Relaxed point defects in WNiB (Pnma)

Each is one defect in a periodic cell, named by the atoms that it adds and removes. Nearby atoms may have rearranged, and its site needn't be the most stable one. Unless it was free, the lattice is the bulk crystal's, which may come from another functional.

One interstitial H atom (B8HNi8W8), relaxed in PBEsol with the lattice free:
25
Lattice="0 6.5209 0 5.6993 -9.7813 -0.0128 0.0153 9.7814 -6.6172" pbc="T T T"
Ni 0.852 10.582 -6.228
Ni 0.847 13.843 -6.239
B 4.401 7.322 -5.762
B 4.36 4.061 -5.674
W 2.696 5.7 -5.506
W 2.696 8.944 -5.506
W 5.538 -0.84 -4.452
W 5.538 2.442 -4.452
B 1.549 4.061 -4.181
B 1.555 7.322 -4.185
Ni 3.693 0.801 -3.703
Ni 3.664 4.061 -3.686
Ni 2.024 2.422 -2.946
Ni 2.024 5.7 -2.946
B 4.15 -0.844 -2.486
B 4.15 2.445 -2.486
W 0.19 4.061 -2.226
W 0.17 7.322 -2.204
W 2.986 -2.46 -1.135
W 2.988 0.801 -1.138
B 1.308 -0.82 -0.877
B 1.308 2.422 -0.877
H 4.88 -5.72 -0.637
Ni 4.86 -7.397 -0.411
Ni 4.86 -4.043 -0.411
